Relaxed structures from a DFT study of interstitial H near the interface of HfO2 on Si(001)

They can include metastable forms and reference structures, such as a clean host or a free molecule. Learned potentials proposed many of the starting structures, and made any amorphous part.

A periodic cell (H5Hf39O90Si104, net moment 1 μB), relaxed in r2SCAN:
238
Lattice="10.8885 0 0 0 10.8885 0 -0.3885 -0.5417 31.6355" pbc="T T T"
O 1.339 9.354 0.154
O 1.206 4.157 0.264
Si 7.649 8.384 0.373
Si 0.168 10.483 0.394
Si 5.371 10.713 0.422
Si 2.416 3.077 0.53
Si 10.878 5.191 0.644
Si 7.461 3.179 0.731
Si 5.845 4.974 0.719
Si 2.401 8.221 0.677
Si 1.244 1.322 1.665
Si 9.333 9.48 1.685
Si 6.548 1.338 1.836
Si 9.318 4.027 1.923
Si 3.987 4.105 1.917
Si 6.718 6.796 1.892
Si 3.939 9.5 1.867
Si 1.149 6.749 1.959
Si 8.024 -0.018 3.105
Si 10.738 2.605 3.143
Si 2.563 0.025 3.156
Si 5.296 8.125 3.216
Si 10.635 8.154 3.188
Si 5.231 2.661 3.276
Si 2.596 5.441 3.26
Si 8.074 5.473 3.299
Si 9.364 1.306 4.537
Si 1.205 4.019 4.529
Si 1.158 9.539 4.49
Si 6.674 9.517 4.519
Si 3.888 1.314 4.617
Si 6.64 4.067 4.57
Si 3.924 6.803 4.604
Si 9.408 6.813 4.663
Si 5.306 -0.037 5.915
Si 10.702 -0.04 5.919
Si 2.531 2.684 5.943
Si 8.019 2.695 5.905
Si 5.274 5.416 5.947
Si 10.789 5.404 5.941
Si 2.535 8.198 5.864
Si 7.988 8.166 5.938
Si 1.167 1.325 7.285
Si 6.65 1.338 7.287
Si 3.915 4.032 7.298
Si 9.384 4.057 7.269
Si 6.639 6.791 7.287
Si 3.918 9.502 7.256
Si 9.331 9.515 7.308
Si 1.271 6.866 7.367
H 2.309 7.571 8.429
Si 2.549 -0.036 8.612
Si 10.71 2.689 8.646
Si 8.015 5.422 8.612
Si 5.249 8.123 8.636
Si 7.981 -0.024 8.676
Si 5.281 2.679 8.66
Si 2.585 5.356 8.711
Si 10.666 8.154 8.672
Si 3.883 1.312 10.003
Si 9.363 1.343 10.018
Si 1.169 4.02 10.047
Si 6.665 4.074 9.978
Si 3.947 6.751 10.045
Si 9.342 6.751 10.028
Si 1.204 9.497 9.986
Si 6.594 9.482 10.016
Si -0.126 -0.008 11.344
Si 8.02 2.743 11.347
Si 5.223 -0.044 11.378
Si 2.548 2.665 11.403
Si 5.323 5.386 11.391
Si 10.719 5.407 11.407
Si 2.561 8.137 11.356
Si 7.939 8.085 11.366
Si 6.58 1.42 12.626
Si 9.355 9.492 12.587
Si 3.941 4.026 12.73
Si 1.242 6.765 12.727
Si 1.194 1.319 12.804
Si 9.364 4.055 12.797
Si 6.629 6.724 12.82
Si 3.877 9.475 12.785
Si 7.987 0.04 13.81
Si 10.688 8.143 13.959
Si 5.272 2.687 14.138
Si 2.647 5.408 14.098
Si 5.216 8.079 14.145
Si 2.543 -0.04 14.196
Si -0.126 2.725 14.175
Si 8 5.365 14.215
Si 6.682 9.589 15.153
Si 9.239 1.316 15.304
Si 9.473 6.762 15.418
Si 1.119 9.413 15.433
Si 1.313 4.089 15.522
Si 3.963 1.296 15.57
Si 6.596 4.016 15.612
Si 3.922 6.72 15.643
Si 8.113 8.338 16.435
Si 10.326 10.598 16.559
Si 0.342 5.864 16.725
Si 1.985 7.616 16.666
Si 5.554 -0.021 16.753
Si 7.683 2.286 16.794
Si 2.912 2.957 16.895
Si 5.144 5.199 17.108
O 9.177 9.483 17.201
O 6.638 1.1 17.335
O 6.978 7.645 17.329
O 4.032 4.013 17.576
O 10.586 0.426 18.021
H 8.384 2.831 17.983
O 5.003 9.884 17.965
H 2.166 8.051 18.069
O -0.014 5.414 18.235
O 2.349 2.32 18.291
O 5.733 5.754 18.535
Hf 5.971 7.999 19.033
Hf 9.223 10.232 19.307
O 7.711 8.984 19.404
Hf 0.989 1.397 19.463
O 1.668 10.294 19.541
O 3.904 7.888 19.577
Hf 3.672 9.999 19.705
O 10.569 2.84 19.786
O 8.573 6.151 19.845
O 8.081 0.901 19.881
O 4.325 1.061 19.929
O 5.97 3.014 20.028
Hf 10.11 4.86 19.974
Hf 3.936 3.169 20.201
O 10.11 8.745 20.302
Hf 6.825 4.957 20.442
O 2.477 4.559 20.482
O 5.484 9.727 20.622
O 8.499 3.777 20.658
O 6.513 7.13 20.746
O 10.481 0.378 20.784
Hf 6.243 0.897 20.771
O 2.082 1.97 21.07
O 4.811 5.061 21.051
Hf 3.334 6.618 21.136
Hf 8.379 7.852 21.17
Hf 9.205 2.011 21.383
O 0.346 5.282 21.546
Hf 0.855 9.583 21.477
O 1.518 7.649 21.577
O 2.948 10.072 21.635
O 7.623 9.904 21.883
O 7.304 1.945 22.182
O 4.045 2.884 22.237
Hf 1.662 3.813 22.285
O 4.417 7.671 22.328
O 9.138 6.355 22.414
O 6.899 4.948 22.493
O 5.241 0.473 22.643
O -0.226 2.83 22.559
Hf 3.197 0.872 22.743
Hf 5.697 9.117 22.75
O 3.034 5.439 22.932
O 10.184 8.743 22.851
Hf 0.161 6.772 23
Hf 5.016 4.534 23.22
O 7.416 7.97 23.243
O 1.072 -0.24 23.263
O 9.22 0.778 23.397
O 2.039 2.264 23.683
Hf 8.621 9.764 23.714
Hf 7.837 6.016 24.015
Hf 0.208 1.486 24.09
Hf 6.786 1.495 24.094
O 0.865 5.049 24.061
O 1.64 7.738 24.344
O 5.988 3.255 24.403
O 6.675 10.362 24.431
O 3.304 -0.244 24.493
O 5.728 6 24.512
O 9.937 6.665 24.838
O 4.969 8.597 24.753
Hf 2.621 6.001 24.949
O 3.667 4.248 25.09
O 8.55 4.428 25.211
Hf 1.662 9.586 25.265
O 0.253 2.869 25.541
O 5.133 1.343 25.592
O 8.868 9.626 25.704
O 0.73 0.409 25.797
O 8 1.523 25.763
Hf 10.52 4.813 25.768
O 7.655 7.052 25.84
Hf 4.789 10.282 25.893
Hf 5.678 7.263 26.096
Hf 4.389 3.003 26.406
O 1.415 5.669 26.548
O 3.665 6.839 26.49
Hf 9.413 7.781 26.57
O 0.354 8.716 26.732
Hf 7.803 3.298 26.846
O 3.06 9.495 26.786
O 5.944 4.198 26.894
O 6.235 9.207 27.049
Hf 8.016 -0.125 27.309
O 2.515 2.704 27.343
Hf 0.486 1.836 27.362
O 9.78 3.391 27.358
O 9.897 6.001 27.51
O 4.501 0.334 27.939
O 9.826 0.505 27.865
O 7.102 1.71 28.016
Hf 2.339 6.678 28.12
O 6.124 6.741 28.111
O 8.902 8.907 28.215
O 1.441 0.23 28.551
O 7.832 4.333 28.741
O 3.682 5.3 28.684
Hf -0.063 9.73 28.688
O 4.741 2.962 28.766
Hf 3.13 9.939 28.807
Hf 5.864 4.899 28.881
Hf 10.095 4.635 29.02
O 1.648 8.472 29.001
O 0.537 2.985 29.093
O 6.944 -0.434 29.189
Hf 2.512 3.631 29.155
O 1.205 5.378 29.182
O 4.389 8.454 29.244
Hf 6.373 8.488 29.175
Hf 5.641 1.175 29.277
O 7.5 7.361 30.483
O 10.215 10.246 30.515
O 4.437 -0.024 30.647
O 2.789 2.432 30.733
O 5.378 4.873 30.801
H 7.286 2.303 30.887
O 9.774 5.123 30.915
H 2.661 6.999 31.156
O 6.098 9.021 31.574

A periodic cell (H5Hf39O90Si104, net moment 1 μB), relaxed in r2SCAN:
238
Lattice="10.8885 0 0 0 10.8885 0 -0.3885 -0.5417 31.6355" pbc="T T T"
O 1.333 9.343 0.158
O 1.195 4.141 0.271
Si 7.64 8.374 0.379
Si 0.163 10.472 0.399
Si 5.361 10.703 0.425
Si 2.41 3.068 0.538
Si 10.871 5.182 0.649
Si 7.448 3.17 0.73
Si 5.831 4.965 0.719
Si 2.395 8.211 0.684
Si 1.239 1.306 1.673
Si 9.327 9.47 1.691
Si 6.537 1.328 1.838
Si 9.306 4.017 1.92
Si 3.977 4.1 1.927
Si 6.697 6.787 1.892
Si 3.932 9.491 1.877
Si 1.143 6.739 1.966
Si 8.011 -0.029 3.109
Si 10.729 2.594 3.14
Si 2.554 0.006 3.171
Si 5.285 8.114 3.228
Si 10.63 8.145 3.198
Si 5.218 2.647 3.279
Si 2.591 5.44 3.272
Si 8.053 5.462 3.291
Si 9.358 1.293 4.535
Si 1.196 4.008 4.524
Si 1.16 9.516 4.518
Si 6.665 9.504 4.531
Si 3.875 1.306 4.626
Si 6.637 4.044 4.568
Si 3.92 6.799 4.63
Si 9.391 6.79 4.651
Si 5.29 -0.049 5.922
Si 10.702 -0.042 5.919
Si 2.523 2.685 5.947
Si 8.013 2.676 5.902
Si 5.273 5.388 5.943
Si 10.763 5.386 5.924
Si 2.52 8.166 5.922
Si 8.002 8.161 5.939
H 5.349 7.973 6.891
Si 1.148 1.339 7.285
Si 6.641 1.327 7.283
Si 3.901 4.039 7.308
Si 9.377 4.037 7.262
Si 1.2 6.769 7.301
Si 6.642 6.778 7.269
Si 3.876 9.531 7.284
Si 9.36 9.498 7.312
Si 2.519 0.006 8.623
Si 10.708 2.7 8.643
Si 8.039 5.4 8.617
Si 5.236 8.151 8.643
Si 7.998 -0.025 8.663
Si 5.277 2.68 8.654
Si 2.551 5.407 8.673
Si 10.713 8.123 8.658
Si 3.881 1.325 10.006
Si 9.364 1.349 10.012
Si 1.177 4.038 10.032
Si 6.663 4.073 9.97
Si 9.361 6.747 10.019
Si 3.927 6.758 10.026
Si 1.207 9.503 9.984
Si 6.616 9.495 10.011
Si -0.133 -0.012 11.337
Si 8.017 2.745 11.343
Si 7.947 8.077 11.349
Si 5.221 -0.039 11.367
Si 2.543 2.676 11.394
Si 5.311 5.392 11.367
Si 10.724 5.405 11.403
Si 2.562 8.153 11.352
Si 6.579 1.422 12.62
Si 9.349 9.49 12.58
Si 3.937 4.034 12.721
Si 1.245 6.769 12.719
Si 1.193 1.32 12.791
Si 9.365 4.055 12.791
Si 6.623 6.725 12.8
Si 3.884 9.48 12.781
Si 7.984 0.04 13.805
Si 10.688 8.146 13.952
Si 5.27 2.692 14.129
Si 2.648 5.415 14.093
Si 5.219 8.08 14.137
Si 2.544 -0.035 14.188
Si -0.126 2.723 14.167
Si 7.995 5.367 14.202
Si 6.681 9.589 15.15
Si 9.238 1.316 15.298
Si 9.469 6.763 15.408
Si 1.118 9.416 15.426
Si 1.312 4.09 15.514
Si 3.962 1.3 15.563
Si 6.594 4.019 15.605
Si 3.923 6.723 15.64
Si 8.112 8.339 16.432
Si 10.325 10.598 16.556
Si 5.552 -0.019 16.749
Si 0.337 5.863 16.717
Si 1.982 7.618 16.659
Si 7.682 2.288 16.787
Si 2.911 2.959 16.89
Si 5.143 5.201 17.105
O 9.178 9.482 17.198
O 6.636 1.103 17.327
O 6.978 7.646 17.327
O 4.03 4.015 17.57
O 10.585 0.425 18.018
H 8.383 2.832 17.976
O 5.001 9.887 17.961
H 2.162 8.052 18.062
O -0.018 5.414 18.227
O 2.347 2.321 18.286
O 5.732 5.754 18.532
Hf 5.971 7.998 19.032
Hf 9.223 10.23 19.306
O 7.712 8.982 19.403
Hf 0.99 1.397 19.46
O 1.668 10.293 19.539
O 3.904 7.887 19.575
Hf 3.672 9.998 19.703
O 10.569 2.839 19.783
O 8.573 6.15 19.844
O 8.08 0.898 19.879
O 4.325 1.061 19.928
O 5.97 3.013 20.028
Hf 10.11 4.859 19.97
Hf 3.936 3.168 20.202
O 10.11 8.744 20.302
Hf 6.825 4.956 20.442
O 2.476 4.558 20.482
O 5.485 9.726 20.62
O 8.5 3.776 20.656
O 6.513 7.128 20.744
O 10.481 0.377 20.782
Hf 6.242 0.896 20.771
O 2.081 1.969 21.068
O 4.811 5.06 21.05
Hf 3.333 6.618 21.135
Hf 8.379 7.851 21.17
Hf 9.205 2.009 21.381
O 0.344 5.28 21.544
Hf 0.855 9.581 21.476
O 1.518 7.648 21.577
O 2.947 10.071 21.633
O 7.623 9.9 21.883
O 7.305 1.942 22.181
O 4.043 2.882 22.237
Hf 1.66 3.812 22.284
O 4.417 7.67 22.328
O 9.137 6.354 22.415
O 6.898 4.946 22.492
O 5.241 0.471 22.642
O -0.227 2.828 22.558
Hf 3.196 0.87 22.743
Hf 5.697 9.116 22.751
O 3.033 5.437 22.932
O 10.184 8.742 22.851
Hf 0.16 6.77 23
Hf 5.015 4.532 23.221
O 7.415 7.967 23.244
O 1.073 -0.24 23.261
O 9.22 0.775 23.398
O 2.038 2.263 23.682
Hf 8.62 9.76 23.716
Hf 7.836 6.013 24.016
Hf 0.208 1.484 24.09
Hf 6.786 1.492 24.094
O 0.864 5.046 24.061
O 1.639 7.735 24.345
O 5.986 3.251 24.4
O 6.675 10.36 24.43
O 3.303 -0.247 24.493
O 5.728 5.997 24.513
O 9.936 6.662 24.839
O 4.969 8.595 24.753
Hf 2.619 5.997 24.95
O 3.666 4.245 25.091
O 8.548 4.424 25.214
Hf 1.661 9.582 25.267
O 0.253 2.866 25.543
O 5.132 1.341 25.594
O 8.866 9.622 25.706
O 0.728 0.405 25.796
O 7.998 1.518 25.765
Hf 10.518 4.809 25.769
O 7.654 7.049 25.841
Hf 4.787 10.279 25.895
Hf 5.678 7.26 26.097
Hf 4.386 2.999 26.408
O 1.414 5.665 26.548
O 3.664 6.837 26.49
Hf 9.413 7.777 26.572
O 0.352 8.713 26.732
Hf 7.803 3.292 26.85
O 3.058 9.493 26.787
O 5.944 4.191 26.896
O 6.233 9.203 27.05
Hf 8.014 -0.131 27.312
O 2.513 2.698 27.345
Hf 0.485 1.831 27.363
O 9.78 3.387 27.36
O 9.896 5.997 27.512
O 4.5 0.327 27.942
O 9.824 0.5 27.867
O 7.101 1.703 28.02
Hf 2.341 6.673 28.121
O 6.124 6.735 28.111
O 8.901 8.902 28.217
O 1.439 0.225 28.553
O 7.831 4.327 28.744
O 3.682 5.292 28.68
Hf -0.065 9.725 28.692
O 4.739 2.954 28.767
Hf 3.129 9.935 28.811
Hf 5.862 4.892 28.882
Hf 10.096 4.631 29.022
O 1.646 8.467 29.002
O 0.537 2.98 29.095
O 6.941 -0.442 29.193
Hf 2.512 3.624 29.159
O 1.206 5.373 29.184
O 4.384 8.442 29.241
Hf 6.368 8.48 29.179
Hf 5.641 1.168 29.281
O 7.491 7.351 30.488
O 10.213 10.238 30.519
O 4.429 -0.036 30.647
O 2.785 2.428 30.741
O 5.364 4.862 30.799
H 7.268 2.289 30.885
O 9.775 5.118 30.917
H 2.659 6.991 31.165
O 6.09 9.013 31.576

A periodic cell (H5Hf39O90Si104, net moment 1 μB), relaxed in r2SCAN:
238
Lattice="10.8885 0 0 0 10.8885 0 -0.3885 -0.5417 31.6355" pbc="T T T"
O 1.34 9.358 0.161
O 1.203 4.161 0.273
Si 7.646 8.389 0.382
Si 0.169 10.487 0.401
Si 5.369 10.719 0.429
Si 2.415 3.084 0.54
Si 7.457 3.185 0.735
Si 5.838 4.979 0.723
Si 10.877 5.198 0.652
Si 2.402 8.227 0.689
Si 1.244 1.324 1.672
Si 9.334 9.484 1.692
Si 6.545 1.344 1.843
Si 9.314 4.032 1.927
Si 3.983 4.114 1.929
Si 6.706 6.8 1.894
Si 3.939 9.508 1.881
Si 1.149 6.755 1.97
Si 8.022 -0.013 3.11
Si 10.738 2.608 3.146
Si 2.562 0.031 3.17
Si 5.292 8.127 3.228
Si 10.636 8.161 3.2
Si 5.227 2.666 3.283
Si 2.595 5.451 3.275
Si 8.059 5.477 3.295
Si 9.362 1.311 4.541
Si 1.202 4.022 4.532
Si 1.156 9.55 4.51
Si 6.674 9.521 4.526
Si 3.884 1.326 4.63
Si 6.636 4.069 4.577
Si 3.917 6.814 4.628
Si 9.386 6.816 4.654
Si 5.303 -0.035 5.917
Si 10.702 -0.026 5.926
Si 8.011 2.691 5.906
Si 10.752 5.397 5.919
Si 2.526 8.206 5.899
Si 7.994 8.177 5.947
Si 2.536 2.703 5.96
Si 5.275 5.419 5.958
H 2.544 5.725 6.871
Si 1.173 1.333 7.29
Si 6.662 1.321 7.29
Si 3.936 4.033 7.33
Si 9.371 4.053 7.269
Si 1.227 6.771 7.266
Si 6.645 6.797 7.29
Si 3.919 9.513 7.272
Si 9.361 9.508 7.317
Si 2.558 -0.02 8.621
Si 10.713 2.697 8.645
Si 8.02 5.429 8.615
Si 5.265 8.141 8.635
Si 8.002 -0.03 8.676
Si 5.309 2.659 8.667
Si 2.58 5.393 8.708
Si 10.709 8.141 8.671
Si 3.898 1.316 10.012
Si 9.368 1.35 10.018
Si 1.169 4.032 10.048
Si 6.671 4.078 9.977
Si 3.947 6.79 10.036
Si 9.359 6.757 10.024
Si 1.218 9.506 9.989
Si 6.608 9.492 10.021
Si -0.124 -0.007 11.341
Si 5.233 -0.039 11.386
Si 2.554 2.67 11.397
Si 8.025 2.751 11.351
Si 5.312 5.393 11.372
Si 10.722 5.414 11.409
Si 7.951 8.088 11.362
Si 2.564 8.154 11.365
Si 6.586 1.428 12.63
Si 9.359 9.495 12.589
Si 3.942 4.035 12.726
Si 1.247 6.771 12.727
Si 1.201 1.322 12.798
Si 9.371 4.059 12.8
Si 6.627 6.728 12.807
Si 3.888 9.482 12.793
Si 7.992 0.046 13.813
Si 10.694 8.15 13.961
Si 5.276 2.697 14.137
Si 2.652 5.415 14.098
Si 5.224 8.081 14.146
Si 2.549 -0.032 14.198
Si -0.118 2.727 14.173
Si 8 5.37 14.21
Si 6.687 9.593 15.155
Si 9.246 1.321 15.306
Si 9.474 6.767 15.415
Si 1.125 9.419 15.436
Si 1.319 4.093 15.521
Si 3.968 1.304 15.57
Si 6.599 4.024 15.613
Si 3.927 6.723 15.646
Si 8.118 8.344 16.439
Si 10.331 10.603 16.564
Si 0.342 5.866 16.723
Si 1.987 7.619 16.666
Si 5.559 -0.015 16.754
Si 7.689 2.293 16.793
Si 2.917 2.963 16.897
Si 5.147 5.204 17.112
O 9.183 9.487 17.204
O 6.644 1.106 17.333
O 6.983 7.651 17.334
O 4.036 4.018 17.579
O 10.589 0.431 18.025
H 8.387 2.839 17.983
O 5.006 9.893 17.967
H 2.168 8.05 18.071
O -0.014 5.418 18.233
O 2.35 2.325 18.291
O 5.736 5.761 18.538
Hf 5.975 8.006 19.037
Hf 9.227 10.238 19.312
O 7.715 8.991 19.408
Hf 0.994 1.404 19.467
O 1.672 10.3 19.545
O 3.909 7.896 19.581
Hf 3.677 10.007 19.708
O 10.573 2.846 19.789
O 8.577 6.158 19.849
O 8.084 0.907 19.885
O 4.33 1.069 19.932
O 5.974 3.021 20.034
Hf 10.114 4.866 19.976
Hf 3.94 3.176 20.207
O 10.113 8.751 20.308
Hf 6.829 4.964 20.447
O 2.48 4.566 20.486
O 5.489 9.734 20.626
O 8.504 3.784 20.663
O 6.517 7.136 20.749
O 10.485 0.385 20.788
Hf 6.247 0.904 20.776
O 2.086 1.977 21.073
O 4.815 5.068 21.055
Hf 3.338 6.626 21.14
Hf 8.383 7.858 21.175
Hf 9.209 2.017 21.387
O 0.349 5.289 21.549
Hf 0.859 9.589 21.482
O 1.522 7.656 21.581
O 2.952 10.079 21.639
O 7.627 9.91 21.887
O 7.309 1.951 22.187
O 4.048 2.89 22.242
Hf 1.665 3.82 22.288
O 4.421 7.678 22.333
O 9.142 6.362 22.42
O 6.902 4.955 22.497
O 5.245 0.48 22.647
O -0.222 2.837 22.563
Hf 3.2 0.878 22.748
Hf 5.701 9.124 22.756
O 3.037 5.446 22.936
O 10.189 8.75 22.856
Hf 0.164 6.779 23.004
Hf 5.019 4.541 23.226
O 7.419 7.976 23.248
O 1.077 -0.232 23.267
O 9.225 0.784 23.402
O 2.042 2.272 23.687
Hf 8.625 9.77 23.72
Hf 7.841 6.022 24.021
Hf 0.212 1.493 24.095
Hf 6.79 1.502 24.1
O 0.868 5.055 24.065
O 1.643 7.745 24.349
O 5.99 3.261 24.406
O 6.68 10.369 24.435
O 3.308 -0.237 24.498
O 5.732 6.007 24.517
O 9.941 6.671 24.843
O 4.973 8.605 24.757
Hf 2.623 6.007 24.954
O 3.67 4.255 25.095
O 8.553 4.434 25.217
Hf 1.665 9.592 25.271
O 0.257 2.876 25.547
O 5.137 1.35 25.599
O 8.871 9.632 25.709
O 0.733 0.415 25.801
O 8.003 1.529 25.769
Hf 10.523 4.819 25.774
O 7.658 7.059 25.845
Hf 4.791 10.288 25.9
Hf 5.682 7.27 26.101
Hf 4.391 3.009 26.412
O 3.668 6.847 26.494
O 1.418 5.675 26.553
Hf 9.417 7.787 26.576
O 0.357 8.723 26.737
O 3.062 9.503 26.792
Hf 7.807 3.303 26.854
O 5.949 4.203 26.899
O 6.238 9.213 27.054
Hf 8.019 -0.12 27.316
O 2.518 2.709 27.348
Hf 0.489 1.842 27.367
O 9.784 3.398 27.364
O 9.9 6.008 27.516
O 4.504 0.338 27.946
O 9.829 0.512 27.87
O 7.105 1.715 28.023
Hf 2.344 6.685 28.125
O 6.128 6.747 28.116
O 8.905 8.913 28.22
O 1.444 0.236 28.557
O 7.835 4.339 28.748
O 3.686 5.305 28.685
Hf -0.06 9.736 28.694
O 4.743 2.966 28.77
Hf 3.133 9.946 28.814
Hf 5.867 4.904 28.886
Hf 10.1 4.642 29.027
O 1.651 8.478 29.006
O 0.541 2.991 29.099
O 6.946 -0.429 29.195
Hf 2.517 3.636 29.161
O 1.21 5.385 29.188
O 4.389 8.456 29.247
Hf 6.373 8.493 29.182
Hf 5.645 1.18 29.284
O 7.497 7.365 30.491
O 10.217 10.251 30.521
O 4.436 -0.021 30.652
O 2.791 2.442 30.744
O 5.371 4.874 30.803
H 7.279 2.304 30.891
O 9.778 5.132 30.921
H 2.666 7.006 31.17
O 6.096 9.027 31.58

A periodic cell (H5Hf39O90Si104, net moment 1 μB), relaxed in r2SCAN:
238
Lattice="10.8885 0 0 0 10.8885 0 -0.3885 -0.5417 31.6355" pbc="T T T"
O 1.232 4.195 0.248
O 1.372 9.378 0.159
Si 7.689 8.396 0.358
Si 0.189 10.495 0.392
Si 5.402 10.723 0.421
Si 2.429 3.103 0.52
Si 0.002 5.209 0.64
Si 7.481 3.186 0.731
Si 5.863 4.982 0.714
Si 2.427 8.237 0.677
Si 1.26 1.353 1.643
Si 9.36 9.489 1.689
Si 6.57 1.347 1.843
Si 9.339 4.033 1.924
Si 4.003 4.117 1.917
Si 6.763 6.802 1.862
Si 3.969 9.515 1.863
Si 1.167 6.764 1.955
Si 8.049 -0.011 3.108
Si 2.593 0.071 3.122
Si 10.757 2.611 3.145
Si 5.354 8.136 3.183
Si 10.66 8.161 3.196
Si 5.246 2.674 3.276
Si 2.605 5.454 3.261
Si 8.089 5.48 3.294
Si 1.18 9.605 4.442
Si 9.382 1.308 4.545
Si 1.221 4.022 4.534
Si 6.702 9.521 4.525
Si 3.903 1.332 4.622
Si 6.652 4.074 4.574
Si 3.995 6.807 4.554
Si 9.416 6.816 4.661
Si 2.742 8.39 5.679
Si 5.331 -0.021 5.913
Si 10.726 -0.036 5.927
Si 8.006 2.673 5.907
Si 10.72 5.339 5.928
Si 2.546 2.694 5.958
Si 5.286 5.423 5.957
Si 8.007 8.167 5.951
H 1.826 7.468 6.6
Si 1.179 1.33 7.296
Si 6.659 1.327 7.302
Si 9.35 4.016 7.281
Si 3.92 4.052 7.318
Si 6.648 6.793 7.297
Si 3.968 9.544 7.284
Si 9.375 9.498 7.319
Si 0.937 6.473 7.627
Si 2.551 -0.033 8.625
Si 8.012 5.416 8.626
Si 5.259 8.12 8.646
Si 8 -0.042 8.683
Si 5.282 2.673 8.667
Si 10.717 2.683 8.659
Si 10.658 8.126 8.744
Si 2.58 5.338 8.773
Si 3.888 1.304 10.022
Si 9.37 1.332 10.028
Si 6.657 4.072 9.99
Si 1.223 9.489 10.006
Si 6.599 9.475 10.032
Si 1.178 3.99 10.086
Si 9.319 6.735 10.072
Si 3.941 6.769 10.058
Si 5.226 -0.052 11.389
Si -0.131 -0.03 11.356
Si 2.538 2.622 11.438
Si 8.02 2.735 11.356
Si 5.301 5.38 11.398
Si 10.72 5.39 11.421
Si 2.562 8.134 11.387
Si 7.908 8.066 11.4
Si 6.579 1.413 12.636
Si 9.346 9.472 12.599
Si 3.93 4.011 12.742
Si 1.237 6.751 12.742
Si 1.188 1.283 12.832
Si 9.364 4.042 12.812
Si 6.601 6.706 12.845
Si 3.883 9.47 12.807
Si 7.984 0.03 13.818
Si 10.684 8.13 13.971
Si 5.27 2.678 14.146
Si 2.642 5.396 14.11
Si 2.541 -0.06 14.222
Si -0.13 2.705 14.187
Si 7.991 5.349 14.224
Si 5.205 8.067 14.171
Si 6.68 9.579 15.163
Si 9.232 1.303 15.316
Si 9.464 6.748 15.424
Si 1.308 4.073 15.53
Si 1.117 9.393 15.452
Si 3.963 1.287 15.58
Si 6.591 4.004 15.625
Si 3.91 6.707 15.663
Si 8.111 8.327 16.444
Si 10.324 10.585 16.567
Si 0.329 5.843 16.729
Si 1.969 7.593 16.686
Si 5.554 -0.029 16.762
Si 7.68 2.276 16.807
Si 2.91 2.947 16.904
Si 5.139 5.189 17.118
O 9.176 9.471 17.21
O 6.636 1.09 17.35
O 6.974 7.634 17.337
O 4.029 4.002 17.591
O 10.581 0.418 18.028
H 8.382 2.823 17.994
O 4.999 9.875 17.971
H 2.14 8.021 18.092
O -0.03 5.393 18.238
O 2.347 2.312 18.301
O 5.729 5.747 18.544
Hf 5.965 7.994 19.037
Hf 9.217 10.226 19.312
O 7.705 8.98 19.408
Hf 0.983 1.391 19.468
O 1.664 10.288 19.545
O 3.9 7.884 19.58
Hf 3.668 9.995 19.708
O 10.564 2.833 19.793
O 8.566 6.147 19.847
O 8.078 0.898 19.886
O 4.321 1.056 19.933
O 5.965 3.009 20.03
Hf 10.101 4.854 19.981
Hf 3.931 3.164 20.198
O 10.106 8.739 20.304
Hf 6.819 4.953 20.444
O 2.473 4.554 20.483
O 5.479 9.723 20.627
O 8.492 3.772 20.663
O 10.477 0.372 20.79
Hf 6.239 0.895 20.773
O 6.508 7.127 20.751
O 2.077 1.964 21.074
O 4.807 5.058 21.053
Hf 3.33 6.614 21.136
Hf 8.375 7.847 21.171
Hf 9.202 2.006 21.387
O 0.345 5.279 21.548
Hf 0.851 9.578 21.48
O 1.515 7.645 21.577
O 2.943 10.069 21.639
O 7.619 9.902 21.883
O 7.299 1.943 22.184
O 4.04 2.881 22.238
Hf 1.659 3.809 22.286
O 4.411 7.668 22.33
O 9.135 6.349 22.414
O 6.894 4.945 22.495
O 5.238 0.47 22.646
O -0.229 2.828 22.562
Hf 3.195 0.871 22.743
Hf 5.693 9.113 22.75
O 10.18 8.739 22.85
O 3.03 5.436 22.932
Hf 0.158 6.769 23
Hf 5.011 4.531 23.22
O 7.413 7.968 23.244
O 1.067 -0.246 23.269
O 9.218 0.776 23.395
O 2.036 2.261 23.686
Hf 8.618 9.762 23.712
Hf 7.832 6.014 24.014
Hf 0.205 1.484 24.092
Hf 6.783 1.494 24.095
O 0.863 5.047 24.061
O 1.637 7.738 24.344
O 5.982 3.254 24.407
O 6.676 10.362 24.433
O 3.302 -0.244 24.495
O 5.724 6.001 24.511
O 9.935 6.666 24.838
O 4.967 8.597 24.753
Hf 2.619 6.001 24.947
O 3.664 4.249 25.089
O 8.549 4.428 25.207
Hf 1.661 9.586 25.264
O 0.25 2.868 25.542
O 5.134 1.342 25.592
O 8.873 9.628 25.701
O 0.73 0.408 25.801
O 8.003 1.527 25.76
Hf 10.518 4.813 25.766
O 7.652 7.052 25.84
Hf 4.79 10.282 25.893
Hf 5.676 7.263 26.095
Hf 4.392 3.005 26.402
O 1.412 5.668 26.544
O 3.662 6.84 26.488
Hf 9.411 7.782 26.568
O 0.356 8.712 26.735
Hf 7.803 3.304 26.843
O 3.061 9.494 26.788
O 5.945 4.208 26.887
O 6.238 9.211 27.046
Hf 8.018 -0.117 27.302
O 2.514 2.708 27.338
Hf 0.487 1.839 27.362
O 9.778 3.395 27.358
O 9.894 6.004 27.509
O 4.5 0.339 27.938
O 9.826 0.509 27.865
O 7.102 1.719 28.01
Hf 2.329 6.681 28.113
O 6.12 6.749 28.111
O 8.9 8.912 28.211
O 1.442 0.232 28.552
O 7.83 4.341 28.739
O 3.677 5.311 28.685
Hf -0.062 9.732 28.683
O 4.74 2.97 28.752
Hf 3.133 9.941 28.803
Hf 5.861 4.905 28.873
Hf 10.09 4.64 29.019
O 1.653 8.474 29.001
O 0.536 2.989 29.093
Hf 2.51 3.639 29.148
O 6.949 -0.42 29.181
O 1.199 5.384 29.178
Hf 6.389 8.5 29.169
Hf 5.642 1.184 29.271
O 4.406 8.477 29.259
O 7.534 7.381 30.466
O 10.221 10.239 30.514
O 4.464 -0.002 30.657
O 2.804 2.446 30.725
O 5.383 4.871 30.794
H 7.303 2.303 30.889
O 9.773 5.134 30.916
H 2.683 7.012 31.157
O 6.132 9.033 31.572
